Relaxed crystal structures

Cd3BeO4 (Pmn21), relaxed in r2SCAN:
{"group": "Pmn2_1", "cell": {"a": 6.666, "b": 5.839, "c": 5.415}, "sites": [["Cd", "2a", 0, 0.1474, 0], ["Cd", "4b", 0.2449, 0.3259, 0.4961], ["Be", "2a", 0, 0.8228, 0.4931], ["O", "2a", 0, 0.0914, 0.5959], ["O", "2a", 0, 0.818, 0.1909], ["O", "4b", 0.2081, 0.6884, 0.5922]]}

Ho2Be2SiO7 (P-421m), relaxed in r2SCAN:
{"group": "P-42_1m", "cell": {"a": 7.25, "c": 4.73}, "sites": [["Ho", "4e", 0.1586, 0.6586, 0.4923], ["Be", "4e", 0.3628, 0.8628, 0.0415], ["Si", "2a", 0, 0, 0], ["O", "2c", 0, 0.5, 0.8172], ["O", "4e", 0.3585, 0.8585, 0.7079], ["O", "8f", 0.0818, 0.1623, 0.7984]]}

CsNa2Be6(BO3)5 (C2), relaxed in r2SCAN:
{"group": "C2", "cell": {"a": 13.872, "b": 4.418, "c": 10.848, "beta": 103.19}, "sites": [["Cs", "2a", 0, 0.0036, 0], ["Na", "4c", 0.1859, 0.4817, 0.5412], ["Be", "4c", 0.0125, 0.4754, 0.6346], ["Be", "4c", 0.1423, 0.975, 0.7017], ["Be", "4c", 0.2426, 0.4783, 0.0777], ["B", "2b", 0, 0.9692, 0.5], ["B", "4c", 0.1619, 0.4763, 0.8357], ["B", "4c", 0.1661, 0.4908, 0.2758], ["O", "2b", 0, 0.2784, 0.5], ["O", "4c", 0.0538, 0.8116, 0.6011], ["O", "4c", 0.0886, 0.4959, 0.3325], ["O", "4c", 0.1096, 0.3217, 0.7313], ["O", "4c", 0.1553, 0.4941, 0.1478], ["O", "4c", 0.1636, 0.7857, 0.8346], ["O", "4c", 0.2116, 0.3196, 0.9394], ["O", "4c", 0.2386, 0.9826, 0.6422]]}

Er2Be2GeO7 (P-421m), relaxed in r2SCAN:
{"group": "P-42_1m", "cell": {"a": 7.332, "c": 4.75}, "sites": [["Er", "4e", 0.1578, 0.6578, 0.4939], ["Be", "4e", 0.3643, 0.8643, 0.0498], ["Ge", "2a", 0, 0, 0], ["O", "2c", 0, 0.5, 0.8104], ["O", "4e", 0.3577, 0.8577, 0.7177], ["O", "8f", 0.0822, 0.1706, 0.78]]}
